Relaxed point defects in BaSr2Sc2CuLiTe2O5 (I-4m2)

Each is one defect in a periodic cell, named by the atoms that it adds and removes. Nearby atoms may have rearranged, and its site needn't be the most stable one. Unless it was free, the lattice is the bulk crystal's, which may come from another functional.

Sc in place of one Te atom (Ba9Cu9Li9O45Sc19Sr18Te17, charge +1), loosely relaxed in r2SCAN:
126
Lattice="12.5737 0 0 0 12.5737 0 6.2868 6.2868 14.1469" pbc="T T T"
Ba 6.328 2.079 -0.001
O 4.258 4.156 0.014
Ba 6.32 6.286 0.02
O 4.258 8.415 0.015
Ba 2.131 10.467 0.001
O 4.21 12.572 0.01
O 8.448 12.574 0.003
Ba 2.134 6.286 0.101
Sc 12.602 12.572 1.95
Sc 4.234 4.172 2.011
Sc 8.415 4.186 1.989
Sc 12.607 4.193 1.992
Sc 4.234 8.399 2.011
Sc 8.415 8.385 1.99
Sc 12.608 8.379 1.992
Sc 4.21 12.573 2.019
Sc 8.437 12.573 2
O 2.134 4.19 2.211
O 10.512 4.196 2.221
O 4.236 6.286 2.237
O 8.405 6.286 2.244
O 12.623 6.286 2.166
O 2.134 8.379 2.213
O 10.512 8.375 2.222
O 4.22 2.089 2.275
O 8.423 2.089 2.278
O 12.613 2.083 2.272
O 6.325 4.177 2.254
O 6.325 8.395 2.256
O 4.221 10.484 2.278
O 8.423 10.483 2.277
O 12.612 10.488 2.272
O 2.101 12.574 2.286
O 6.33 12.572 2.265
O 10.534 12.572 2.324
Sr 2.09 2.107 3.744
Sr 6.309 2.1 3.722
Sr 10.565 2.146 3.71
Sr 2.164 6.284 3.723
Sr 6.309 6.285 3.723
Sr 10.518 6.286 3.682
Sr 10.564 10.425 3.713
Sr 2.091 10.467 3.742
Sr 6.31 10.472 3.724
Te 12.639 4.318 5.341
Te 12.641 8.255 5.34
Te 4.231 4.183 5.433
Te 8.436 4.24 5.394
Te 8.436 8.332 5.394
Te 4.229 8.389 5.433
Te 4.073 12.575 5.402
Te 8.52 12.573 5.414
Cu 12.65 10.578 6.483
Cu 12.644 14.568 6.479
Sc 11.122 12.571 6.827
Li 14.264 12.576 6.838
Cu 8.437 10.353 6.948
Li 6.089 12.573 6.939
Cu 8.44 14.791 6.949
Li 6.331 4.205 7.047
Li 10.579 4.169 7.027
Li 6.33 8.365 7.047
Li 10.58 8.405 7.027
Li 14.682 4.197 7.056
Cu 4.225 6.286 7.058
Cu 8.425 6.286 7.095
Cu 12.629 6.287 7.106
Li 14.683 8.375 7.056
Cu 4.165 10.492 7.07
Cu 4.165 14.654 7.073
Li 8.356 12.574 8.025
Te 6.365 10.534 8.635
Te 14.632 10.498 8.639
Te 6.367 14.61 8.637
Te 14.634 14.651 8.645
Te 6.321 6.284 8.699
Te 10.52 6.286 8.692
Te 14.712 6.286 8.706
Te 10.433 10.539 8.708
Te 10.438 14.608 8.705
Sr 8.41 8.379 10.422
Sr 12.618 8.377 10.403
Sr 16.778 8.396 10.369
Sr 12.627 12.572 10.444
Sr 16.763 12.572 10.374
Sr 16.779 16.75 10.37
Sr 8.41 16.765 10.419
Sr 12.617 16.769 10.405
Sr 8.413 12.573 10.706
O 16.793 6.287 11.847
O 8.413 6.285 11.87
O 12.608 6.287 11.896
O 6.304 8.382 11.856
O 10.512 8.379 11.884
O 14.703 8.38 11.894
O 12.603 10.47 11.862
O 16.792 10.474 11.852
O 6.29 12.572 11.94
O 14.699 12.572 11.893
O 12.604 14.675 11.863
O 16.792 14.671 11.856
O 6.306 16.762 11.855
O 10.511 16.765 11.884
O 14.704 16.766 11.896
O 8.41 10.457 11.953
O 10.528 12.572 11.958
O 8.411 14.689 11.953
Sc 6.305 6.286 12.11
Sc 14.71 6.286 12.137
Sc 14.699 10.471 12.133
Sc 14.699 14.674 12.134
Sc 10.51 6.286 12.151
Sc 6.296 10.459 12.162
Sc 10.527 10.457 12.177
Sc 6.297 14.686 12.162
Sc 10.528 14.688 12.178
O 6.299 6.285 14.117
Ba 8.419 8.392 14.145
Ba 16.785 8.392 14.121
O 6.29 10.426 14.144
O 14.697 10.462 14.135
Ba 16.797 12.574 14.129
O 6.292 14.718 14.144
O 14.697 14.682 14.136
Ba 12.616 16.778 14.144
Ba 16.786 16.753 14.12

Sc in place of one Te atom (Ba9Cu9Li9O45Sc19Sr18Te17, charge +3), loosely relaxed in r2SCAN:
126
Lattice="12.5737 0 0 0 12.5737 0 6.2868 6.2868 14.1469" pbc="T T T"
O 4.239 4.173 0.005
Ba 6.319 6.286 0.017
O 0.017 8.405 -0.001
O 4.24 8.398 0.007
Ba 2.136 6.287 0.098
Sc 12.598 12.573 1.944
Sc 4.227 4.182 2.004
Sc 8.403 4.195 1.973
Sc 12.607 4.19 1.985
Sc 4.227 8.389 2.006
Sc 8.404 8.375 1.975
Sc 12.607 8.379 1.987
Sc 4.21 12.573 2.004
Sc 8.423 12.571 1.975
O 2.122 4.193 2.237
O 6.318 4.183 2.236
O 10.509 4.202 2.22
O 4.214 6.285 2.249
O 8.406 6.285 2.238
O 2.122 8.377 2.238
O 6.318 8.386 2.238
O 10.509 8.367 2.223
O 4.213 2.092 2.261
O 8.416 2.09 2.263
O 12.603 2.084 2.303
O 12.618 6.284 2.266
O 4.213 10.481 2.264
O 8.415 10.48 2.264
O 12.603 10.487 2.298
O 2.095 12.573 2.288
O 6.326 12.571 2.261
O 10.526 12.571 2.33
Sr 10.512 2.166 3.644
Sr 10.516 10.406 3.647
Sr 2.115 2.117 3.713
Sr 6.3 2.11 3.701
Sr 2.143 6.284 3.742
Sr 6.299 6.284 3.713
Sr 10.51 6.284 3.69
Sr 2.112 10.458 3.715
Sr 6.301 10.462 3.704
Te 4.229 4.187 5.419
Te 8.415 4.239 5.381
Te 12.596 4.169 5.447
Te 8.414 8.33 5.38
Te 4.229 8.382 5.419
Te 12.601 8.392 5.443
Te 4.089 12.575 5.375
Te 8.546 12.574 5.398
Sc 11.035 12.575 6.813
Cu 8.437 10.359 6.918
Cu 12.723 10.517 6.914
Li 6.048 12.573 6.949
Li 14.414 12.577 6.905
Cu 8.437 14.783 6.921
Li 6.322 4.218 7.038
Li 10.482 4.24 7.033
Li 10.487 8.335 7.032
Li 6.321 8.351 7.039
Cu 4.2 10.482 7.019
Cu 4.204 14.664 7.021
Cu 12.706 14.666 6.972
Li 14.734 4.209 7.06
Cu 4.231 6.284 7.051
Cu 8.41 6.286 7.09
Cu 12.621 6.285 7.083
Li 14.733 8.363 7.06
Li 8.265 12.567 8.013
Te 6.382 10.529 8.616
Te 10.47 10.547 8.63
Te 14.685 10.505 8.642
Te 6.384 14.616 8.617
Te 10.467 14.602 8.634
Te 14.693 14.64 8.646
Te 6.32 6.283 8.694
Te 10.51 6.286 8.704
Te 14.707 6.286 8.686
Sr 8.405 8.371 10.423
Sr 12.621 8.371 10.41
Sr 16.798 8.382 10.375
Sr 16.796 12.573 10.396
Sr 8.403 16.776 10.424
Sr 12.623 16.778 10.411
Sr 16.801 16.765 10.376
Sr 12.636 12.572 10.452
Sr 8.412 12.571 10.689
O 16.798 6.287 11.846
O 12.605 10.472 11.837
O 16.799 10.473 11.834
O 12.606 14.675 11.838
O 16.8 14.674 11.836
O 8.413 6.287 11.871
O 12.61 6.286 11.879
O 6.311 8.385 11.861
O 10.515 8.385 11.865
O 14.708 8.382 11.869
O 8.419 10.457 11.909
O 6.301 12.572 11.923
O 10.532 12.572 11.914
O 14.708 12.573 11.877
O 8.418 14.687 11.91
O 6.312 16.76 11.864
O 10.514 16.76 11.865
O 14.711 16.763 11.87
Sc 6.31 6.287 12.114
Sc 10.512 6.286 12.139
Sc 14.71 6.286 12.123
Sc 14.703 10.473 12.127
Sc 14.704 14.673 12.13
Sc 6.305 10.462 12.16
Sc 10.529 10.46 12.175
Sc 6.305 14.683 12.162
Sc 10.529 14.685 12.176
O 6.297 6.287 14.118
O 10.497 6.285 14.144
O 14.731 6.285 14.133
Ba 8.425 8.384 14.134
Ba 12.61 8.368 14.142
Ba 16.779 8.389 14.089
O 6.305 10.45 14.145
O 14.699 10.466 14.122
Ba 16.786 12.573 14.128
O 14.699 14.678 14.124
Ba 8.424 16.761 14.136
Ba 12.61 16.776 14.141
Ba 16.782 16.755 14.094

Sc in place of one Te atom (Ba9Cu9Li9O45Sc19Sr18Te17, charge +5), loosely relaxed in r2SCAN:
126
Lattice="12.5737 0 0 0 12.5737 0 6.2868 6.2868 14.1469" pbc="T T T"
Ba 6.32 6.286 0.013
Ba 2.137 6.286 0.092
Sc 12.601 12.572 1.933
Sc 4.236 4.191 1.983
Sc 8.4 4.202 1.957
Sc 12.607 4.192 1.973
Sc 4.236 8.38 1.985
Sc 8.4 8.369 1.957
Sc 12.607 8.377 1.974
Sc 4.218 12.573 1.988
Sc 8.423 12.572 1.963
O 4.224 2.094 2.244
O 2.125 4.201 2.227
O 6.32 4.188 2.222
O 10.511 4.209 2.21
O 4.218 6.285 2.24
O 8.405 6.285 2.228
O 2.125 8.369 2.228
O 6.32 8.383 2.223
O 10.511 8.361 2.21
O 4.224 10.478 2.244
O 8.412 2.092 2.253
O 12.607 2.08 2.334
O 12.618 6.284 2.285
O 8.412 10.48 2.253
O 12.606 10.489 2.331
O 2.099 12.572 2.302
O 6.332 12.572 2.278
O 10.53 12.571 2.351
Sr 10.483 2.184 3.597
Sr 10.484 10.387 3.6
Sr 2.157 2.15 3.655
Sr 6.308 2.121 3.68
Sr 2.153 6.285 3.722
Sr 6.303 6.285 3.7
Sr 10.497 6.286 3.672
Sr 2.155 10.423 3.656
Sr 6.309 10.453 3.682
Te 4.07 12.573 5.338
Te 12.592 4.137 5.444
Te 4.238 4.191 5.4
Te 8.407 4.237 5.365
Te 8.406 8.333 5.364
Te 4.238 8.377 5.402
Te 12.588 8.435 5.445
Te 8.663 12.574 5.429
Cu 8.415 10.356 6.903
Cu 8.417 14.789 6.906
Li 6.319 4.233 7.028
Li 14.772 4.238 7.035
Li 10.443 4.288 7.002
Cu 4.238 6.283 7.042
Li 6.319 8.337 7.027
Li 10.441 8.288 7.003
Li 14.769 8.333 7.033
Cu 4.21 10.462 6.981
Li 5.989 12.574 6.956
Sc 11.013 12.573 6.97
Cu 4.213 14.685 6.985
Cu 8.393 6.285 7.079
Cu 12.609 6.285 7.139
Li 14.76 12.573 7.081
Cu 12.615 10.162 7.279
Cu 12.617 14.998 7.289
Li 8.156 12.571 8.004
Te 6.371 10.525 8.592
Te 10.431 10.529 8.64
Te 14.696 10.503 8.634
Te 6.372 14.62 8.595
Te 10.433 14.622 8.643
Te 14.698 14.64 8.639
Te 6.315 6.284 8.685
Te 10.492 6.287 8.704
Te 14.712 6.287 8.681
Sr 12.624 8.344 10.439
Sr 8.383 8.355 10.429
Sr 16.81 8.365 10.38
Sr 16.814 12.573 10.43
Sr 8.384 16.791 10.431
Sr 12.623 16.801 10.441
Sr 16.809 16.781 10.383
Sr 12.637 12.573 10.492
Sr 8.399 12.574 10.696
O 16.799 6.288 11.843
O 10.509 8.384 11.847
O 12.606 10.466 11.818
O 16.8 10.468 11.815
O 12.605 14.68 11.82
O 16.8 14.678 11.816
O 8.41 6.286 11.872
O 12.61 6.286 11.883
O 6.308 8.384 11.86
O 14.714 8.382 11.855
O 8.417 10.455 11.884
O 6.301 12.573 11.922
O 10.528 12.573 11.887
O 14.711 12.572 11.863
O 8.416 14.691 11.886
O 6.309 16.763 11.861
O 10.509 16.762 11.85
O 14.714 16.764 11.858
Sc 6.308 6.287 12.12
Sc 10.508 6.286 12.141
Sc 14.716 6.286 12.126
Sc 14.705 10.47 12.128
Sc 14.705 14.676 12.127
Sc 6.304 10.459 12.16
Sc 10.527 10.458 12.168
Sc 6.304 14.688 12.161
Sc 10.527 14.688 12.169
O 6.296 6.286 14.119
O 10.497 6.286 14.138
O 14.737 6.286 14.129
Ba 8.429 8.383 14.112
Ba 12.612 8.369 14.142
Ba 16.779 8.389 14.077
O 6.308 10.446 14.141
O 10.525 10.466 14.138
O 14.701 10.467 14.113
Ba 16.786 12.573 14.129
O 6.308 14.697 14.141
O 10.525 14.678 14.14
O 14.701 14.676 14.113
Ba 8.429 16.762 14.113
Ba 12.612 16.776 14.141
Ba 16.779 16.755 14.074

Sc in place of one Te atom (Ba9Cu9Li9O45Sc19Sr18Te17, charge -1, atomic moments summing to 1.3 μB), relaxed in r2SCAN:
126
Lattice="12.5737 0 0 0 12.5737 0 6.2868 6.2868 14.1469" pbc="T T T"
Ba 2.072 2.084 0.035
Ba 10.508 2.088 0.005
O 4.192 4.181 0.017
O 8.379 4.188 0.001
Ba 2.105 6.287 0
Sc 12.584 8.371 1.94
Sc 8.367 12.594 1.946
Sc 4.18 4.178 2.023
Sc 8.389 4.188 1.998
Sc 12.584 4.207 1.998
Sc 4.203 8.377 1.981
Sc 8.359 8.356 1.955
Sc 4.213 12.591 1.979
Sc 12.571 12.562 2.018
O 12.573 10.444 2.053
O 10.443 12.568 2.106
O 12.577 2.115 2.181
O 2.097 4.197 2.244
O 10.479 4.212 2.222
O 12.585 6.298 2.23
O 10.464 8.345 2.16
O 2.107 8.377 2.191
O 6.287 8.364 2.244
O 4.233 10.482 2.225
O 8.34 10.473 2.194
O 2.125 12.567 2.152
O 4.194 2.092 2.283
O 8.383 2.096 2.261
O 6.288 4.186 2.257
O 4.194 6.286 2.268
O 8.372 6.282 2.263
O 6.297 12.589 2.296
Sr 10.425 10.424 3.488
Sr 2.133 10.481 3.608
Sr 6.299 2.096 3.743
Sr 10.525 2.109 3.685
Sr 2.079 6.31 3.733
Sr 6.283 6.279 3.741
Sr 10.5 6.305 3.721
Sr 6.3 10.48 3.716
Sr 2.034 2.041 3.76
Te 4.176 4.179 5.426
Te 8.403 4.182 5.43
Te 12.57 4.238 5.368
Te 4.181 8.395 5.422
Te 8.4 8.391 5.408
Te 12.563 8.636 5.351
Te 4.181 12.557 5.443
Sc 12.185 11.921 5.492
Te 8.616 12.558 5.456
Li 6.287 4.188 7.046
Li 14.609 4.158 7.049
Cu 4.177 6.284 7.04
Cu 8.396 6.286 7.046
Cu 12.565 6.384 6.953
Li 6.294 8.386 7.044
Li 10.517 8.469 7.036
Li 14.624 8.478 7.049
Li 6.368 12.573 7.026
Li 10.54 4.163 7.053
Cu 4.225 10.478 7.07
Cu 8.415 10.459 7.061
Li 14.682 12.543 7.137
Cu 4.182 14.664 7.081
Cu 8.402 14.685 7.088
Li 10.31 12.605 7.501
Cu 12.525 13.695 7.501
Cu 12.599 11.242 7.888
Te 14.649 6.315 8.645
Te 6.285 6.291 8.678
Te 10.494 6.321 8.655
Te 6.313 10.482 8.687
Te 6.293 14.664 8.687
Te 14.688 14.685 8.748
Te 14.804 10.439 8.847
Te 10.427 14.764 8.836
Te 10.39 10.406 8.867
Sr 8.369 8.366 10.434
Sr 12.582 8.401 10.401
Sr 16.785 8.368 10.417
Sr 8.374 12.585 10.444
Sr 16.776 12.585 10.407
Sr 8.374 16.794 10.409
Sr 12.579 16.78 10.386
Sr 16.759 16.777 10.375
Sr 12.569 12.601 10.488
O 12.575 6.298 11.821
O 8.39 6.29 11.873
O 16.758 6.284 11.86
O 6.284 8.388 11.884
O 10.481 8.383 11.914
O 14.673 8.383 11.898
O 8.375 10.479 11.914
O 12.575 10.476 11.918
O 16.78 10.479 11.912
O 6.285 12.575 11.869
O 10.467 12.58 11.942
O 14.68 12.579 11.918
O 8.375 14.688 11.897
O 12.573 14.697 11.886
O 16.768 14.686 11.871
O 6.277 16.77 11.876
O 10.479 16.785 11.911
O 14.672 16.777 11.881
Sc 6.287 6.293 12.132
Sc 10.493 6.299 12.138
Sc 14.657 6.299 12.118
Sc 14.687 10.477 12.14
Sc 6.287 14.67 12.117
Sc 10.469 14.69 12.132
Sc 14.674 14.678 12.119
Sc 6.29 10.484 12.152
Sc 10.464 10.472 12.156
O 6.288 6.305 14.097
O 10.544 6.307 14.132
O 14.599 6.304 14.108
Ba 12.573 8.417 14.124
O 6.295 10.502 14.14
Ba 12.562 12.554 14.142
Ba 16.767 12.572 14.13
O 6.288 14.626 14.096
O 10.495 14.673 14.136
O 14.644 14.659 14.117
Ba 8.36 16.786 14.11
Ba 12.573 16.756 14.116
Ba 16.794 16.785 14.07

Sc in place of one Te atom (Ba9Cu9Li9O45Sc19Sr18Te17, charge -3, atomic moments summing to 1.1 μB), loosely relaxed in r2SCAN:
126
Lattice="12.5737 0 0 0 12.5737 0 6.2868 6.2868 14.1469" pbc="T T T"
O 8.291 0.019 0.002
Ba 2.056 2.078 0.041
O 4.212 4.187 0.009
O 8.365 4.179 0.027
O 12.553 4.219 0.002
O 8.348 8.373 0.006
Ba 10.509 10.49 0.004
Ba 10.513 2.065 0.073
Sc 12.563 8.348 1.94
Sc 4.194 4.177 2.006
Sc 8.395 4.165 2.034
Sc 12.56 4.197 2.007
Sc 4.236 8.339 1.951
Sc 8.373 8.373 1.995
O 12.594 10.408 1.953
Sc 4.214 12.581 1.954
Sc 8.359 12.583 1.998
O 2.129 8.307 2.115
O 2.152 12.546 2.058
O 10.436 12.55 2.129
Sc 12.591 12.53 2.068
O 12.577 2.111 2.171
O 2.1 4.215 2.215
O 10.473 4.192 2.247
O 12.558 6.28 2.241
O 10.467 8.369 2.2
O 4.273 10.456 2.17
O 8.338 10.474 2.244
O 4.211 2.085 2.257
O 8.371 2.083 2.294
O 6.29 4.173 2.29
O 4.224 6.268 2.283
O 8.384 6.277 2.29
O 6.297 8.351 2.282
O 6.278 12.576 2.34
Sr 2.169 10.379 3.45
Sr 2.037 2.09 3.722
Sr 2.086 6.3 3.72
Sr 10.488 6.316 3.746
Sr 6.277 10.478 3.746
Sr 10.449 10.501 3.661
Sr 10.578 2.003 3.8
Sr 6.273 2.074 3.768
Sr 6.301 6.265 3.754
Te 12.63 8.657 5.292
Te 12.556 4.366 5.374
Te 4.181 8.369 5.433
Sc 12.986 11.973 5.409
Te 4.154 4.147 5.454
Te 8.404 4.165 5.458
Te 8.418 8.405 5.463
Te 3.87 12.492 5.507
Te 8.389 12.557 5.509
Cu 12.747 14.355 6.2
Cu 12.565 6.491 6.926
Li 6.158 12.555 7.027
Li 14.557 4.048 7.064
Li 10.553 4.126 7.087
Li 6.276 4.167 7.061
Cu 4.166 6.259 7.051
Cu 8.395 6.28 7.054
Li 6.289 8.392 7.063
Li 14.608 8.507 7.064
Li 10.617 8.593 7.051
Cu 4.143 10.428 7.117
Cu 8.365 10.49 7.133
Li 10.81 12.726 7.059
Cu 4.091 14.622 7.094
Cu 8.407 14.655 7.144
Li 14.428 12.771 7.472
Cu 12.498 10.986 7.695
Te 14.641 6.31 8.649
Te 6.279 6.284 8.69
Te 10.497 6.341 8.652
Te 6.251 10.474 8.726
Te 6.25 14.656 8.708
Te 10.442 14.7 8.827
Te 14.747 10.434 8.903
Te 10.322 10.456 8.923
Te 14.739 14.773 8.956
Sr 8.36 8.363 10.439
Sr 12.562 8.403 10.41
Sr 16.759 8.362 10.448
Sr 8.367 12.592 10.403
Sr 12.56 12.592 10.369
Sr 16.75 12.581 10.434
Sr 8.382 16.771 10.392
Sr 12.56 16.785 10.399
Sr 16.769 16.793 10.436
O 12.571 6.297 11.829
O 8.386 6.28 11.883
O 16.748 6.288 11.89
O 6.279 8.385 11.891
O 10.47 8.374 11.933
O 14.654 8.375 11.938
O 12.567 10.478 11.921
O 16.764 10.476 11.939
O 6.278 12.565 11.85
O 10.463 12.574 11.926
O 8.371 14.679 11.918
O 12.571 14.684 11.893
O 16.771 14.681 11.95
O 6.289 16.763 11.904
O 10.472 16.777 11.908
O 14.659 16.788 11.946
O 8.356 10.476 11.953
O 14.666 12.573 11.955
Sc 10.491 6.296 12.132
Sc 10.456 10.475 12.133
Sc 6.276 14.651 12.129
Sc 10.478 14.668 12.109
Sc 14.67 14.682 12.132
Sc 6.279 6.294 12.156
Sc 14.646 6.295 12.159
Sc 6.274 10.48 12.16
Sc 14.672 10.47 12.152
O 6.274 6.317 14.107
O 10.583 6.3 14.117
Ba 12.57 8.415 14.141
Ba 12.587 12.55 14.097
Ba 8.384 12.561 14.132
Ba 16.746 12.564 14.139
O 6.279 14.549 14.099
O 10.539 14.634 14.118
Ba 12.575 16.744 14.128
Ba 8.342 16.772 14.069

Sc in place of one Te atom (Ba9Cu9Li9O45Sc19Sr18Te17, charge +2, atomic moments summing to 0.7 μB), relaxed in r2SCAN:
126
Lattice="12.5737 0 0 0 12.5737 0 6.2868 6.2868 14.1469" pbc="T T T"
O 4.243 4.167 0.01
Ba 6.316 6.286 0.012
O 4.243 8.404 0.011
O 4.208 12.572 0.003
Ba 2.133 6.286 0.095
Sc 12.599 12.573 1.945
Sc 4.227 4.178 2.008
Sc 8.408 4.192 1.98
Sc 12.605 4.19 1.988
Sc 4.227 8.393 2.009
Sc 8.408 8.38 1.98
Sc 12.605 8.381 1.99
Sc 4.208 12.573 2.011
Sc 8.427 12.572 1.983
O 2.124 4.191 2.226
O 6.32 4.182 2.24
O 10.509 4.2 2.221
O 4.22 6.286 2.245
O 8.406 6.286 2.24
O 12.618 6.286 2.23
O 2.125 8.38 2.227
O 6.319 8.388 2.241
O 10.509 8.371 2.222
O 4.214 2.091 2.268
O 8.42 2.091 2.265
O 12.604 2.083 2.287
O 4.213 10.482 2.27
O 8.419 10.481 2.266
O 12.604 10.488 2.286
O 2.096 12.573 2.287
O 6.326 12.572 2.258
O 10.528 12.572 2.32
Sr 2.099 2.109 3.728
Sr 6.306 2.105 3.708
Sr 10.532 2.157 3.671
Sr 2.144 6.286 3.736
Sr 6.304 6.286 3.717
Sr 10.515 6.286 3.69
Sr 10.533 10.416 3.671
Sr 2.1 10.464 3.729
Sr 6.306 10.467 3.709
Te 4.228 4.183 5.423
Te 8.426 4.236 5.385
Te 12.615 4.225 5.406
Te 8.424 8.336 5.385
Te 4.227 8.385 5.423
Te 12.613 8.35 5.405
Te 4.094 12.575 5.382
Te 8.528 12.574 5.399
Cu 12.724 10.543 6.77
Sc 11.107 12.574 6.795
Cu 12.723 14.606 6.775
Cu 8.436 10.355 6.937
Li 6.085 12.573 6.94
Li 14.394 12.575 6.893
Cu 8.438 14.789 6.937
Li 6.325 4.21 7.042
Li 10.523 4.208 7.04
Li 6.324 8.36 7.043
Li 10.522 8.364 7.039
Cu 4.192 10.486 7.042
Cu 4.19 14.657 7.045
Li 14.712 4.209 7.06
Cu 4.226 6.284 7.055
Cu 8.417 6.286 7.091
Cu 12.619 6.288 7.087
Li 14.712 8.362 7.058
Li 8.333 12.571 8.011
Te 6.375 10.533 8.629
Te 14.66 10.496 8.635
Te 6.375 14.613 8.625
Te 14.659 14.65 8.641
Te 6.318 6.283 8.695
Te 10.513 6.287 8.701
Te 14.706 6.287 8.698
Te 10.457 10.536 8.67
Te 10.456 14.606 8.671
Sr 8.407 8.376 10.42
Sr 12.614 8.374 10.404
Sr 16.788 8.388 10.371
Sr 12.626 12.572 10.444
Sr 16.78 12.574 10.383
Sr 8.407 16.769 10.419
Sr 12.614 16.771 10.405
Sr 16.788 16.757 10.372
Sr 8.412 12.572 10.691
O 16.794 6.287 11.847
O 16.793 10.474 11.838
O 16.794 14.673 11.842
O 8.411 6.286 11.872
O 12.606 6.286 11.885
O 6.306 8.385 11.861
O 10.51 8.382 11.878
O 14.704 8.382 11.879
O 8.412 10.457 11.929
O 12.603 10.471 11.851
O 6.294 12.572 11.928
O 10.527 12.572 11.935
O 14.703 12.573 11.88
O 8.412 14.687 11.929
O 12.603 14.675 11.853
O 6.307 16.76 11.861
O 10.51 16.762 11.879
O 14.705 16.764 11.881
Sc 6.307 6.286 12.111
Sc 10.509 6.286 12.144
Sc 14.707 6.286 12.126
Sc 14.699 10.473 12.13
Sc 14.699 14.673 12.13
Sc 6.299 10.463 12.16
Sc 10.526 10.459 12.175
Sc 6.299 14.683 12.161
Sc 10.526 14.686 12.175
O 6.298 6.285 14.116
O 14.729 6.286 14.137
Ba 8.42 8.386 14.141
Ba 12.609 8.367 14.141
Ba 16.782 8.388 14.103
O 6.296 10.444 14.144
O 14.699 10.467 14.127
Ba 16.79 12.573 14.128
O 6.296 14.701 14.145
O 14.699 14.678 14.127
Ba 8.42 16.759 14.141
Ba 12.61 16.778 14.141
Ba 16.783 16.757 14.104

Sc in place of one Te atom (Ba9Cu9Li9O45Sc19Sr18Te17, charge +4, atomic moments summing to 0.4 μB), relaxed in r2SCAN:
126
Lattice="12.5737 0 0 0 12.5737 0 6.2868 6.2868 14.1469" pbc="T T T"
Ba 6.322 6.286 0.009
O 4.24 8.394 -0.001
Ba 2.138 6.286 0.094
Sc 12.6 12.573 1.934
Sc 4.231 4.187 1.992
Sc 8.403 4.199 1.964
Sc 12.608 4.191 1.977
Sc 4.231 8.384 1.993
Sc 8.402 8.372 1.965
Sc 12.608 8.379 1.978
Sc 4.214 12.573 1.993
Sc 8.423 12.572 1.967
O 4.218 2.093 2.248
O 2.124 4.199 2.228
O 6.319 4.187 2.224
O 10.511 4.204 2.213
O 4.217 6.286 2.239
O 8.405 6.286 2.229
O 2.124 8.373 2.229
O 6.319 8.384 2.226
O 10.511 8.366 2.214
O 4.218 10.479 2.25
O 8.414 2.092 2.255
O 12.605 2.082 2.312
O 12.62 6.285 2.274
O 8.413 10.48 2.256
O 12.604 10.489 2.31
O 2.098 12.572 2.289
O 6.328 12.572 2.264
O 10.528 12.571 2.333
Sr 10.498 2.172 3.616
Sr 10.498 10.4 3.617
Sr 2.136 2.134 3.673
Sr 6.302 2.114 3.683
Sr 2.149 6.286 3.731
Sr 6.3 6.286 3.703
Sr 10.505 6.286 3.675
Sr 2.137 10.439 3.674
Sr 6.302 10.459 3.686
Te 4.234 4.191 5.406
Te 8.411 4.24 5.367
Te 12.597 4.152 5.441
Te 8.41 8.332 5.367
Te 4.232 8.38 5.408
Te 12.596 8.418 5.442
Te 4.061 12.576 5.36
Te 8.594 12.575 5.407
Cu 8.427 10.359 6.905
Li 6.015 12.574 6.947
Sc 11.014 12.573 6.875
Cu 8.427 14.787 6.906
Li 6.321 4.226 7.032
Li 10.462 4.269 7.012
Cu 4.235 6.284 7.047
Li 6.32 8.345 7.032
Li 10.462 8.302 7.014
Cu 4.202 10.475 6.997
Li 14.481 12.573 6.954
Cu 4.205 14.673 6.999
Li 14.756 4.223 7.051
Cu 8.402 6.286 7.086
Cu 12.62 6.285 7.107
Li 14.756 8.349 7.051
Cu 12.654 10.278 7.183
Cu 12.655 14.871 7.186
Li 8.205 12.572 8.005
Te 6.38 10.528 8.606
Te 10.453 10.536 8.631
Te 6.38 14.617 8.608
Te 10.45 14.61 8.631
Te 6.318 6.284 8.693
Te 10.504 6.284 8.707
Te 14.713 6.286 8.689
Te 14.707 10.508 8.653
Te 14.708 14.637 8.654
Sr 8.396 8.36 10.431
Sr 12.625 8.356 10.429
Sr 16.807 8.373 10.385
Sr 16.81 12.572 10.419
Sr 8.396 16.785 10.432
Sr 12.626 16.79 10.431
Sr 16.807 16.773 10.386
Sr 12.641 12.572 10.482
Sr 8.405 12.572 10.698
O 16.8 6.287 11.849
O 12.607 10.467 11.83
O 16.803 10.471 11.83
O 12.607 14.678 11.83
O 16.803 14.676 11.832
O 8.413 6.286 11.877
O 12.612 6.286 11.884
O 6.313 8.384 11.865
O 10.514 8.384 11.858
O 14.713 8.382 11.866
O 8.421 10.454 11.895
O 6.303 12.572 11.925
O 10.532 12.572 11.899
O 14.714 12.572 11.877
O 8.421 14.69 11.896
O 6.313 16.761 11.866
O 10.513 16.76 11.859
O 14.715 16.764 11.869
Sc 6.311 6.286 12.117
Sc 10.513 6.286 12.14
Sc 14.714 6.286 12.125
Sc 14.706 10.471 12.129
Sc 14.706 14.674 12.131
Sc 6.307 10.461 12.162
Sc 10.53 10.459 12.173
Sc 6.307 14.685 12.162
Sc 10.53 14.686 12.174
O 6.297 6.286 14.116
O 10.499 6.286 14.14
O 14.733 6.286 14.131
Ba 8.429 8.383 14.123
Ba 12.612 8.369 14.14
Ba 16.78 8.391 14.082
O 6.31 10.45 14.142
O 10.527 10.464 14.145
O 14.7 10.467 14.118
Ba 16.787 12.573 14.13
O 6.309 14.694 14.143
O 14.7 14.678 14.119
Ba 8.429 16.762 14.123
Ba 12.612 16.776 14.139
Ba 16.781 16.755 14.083
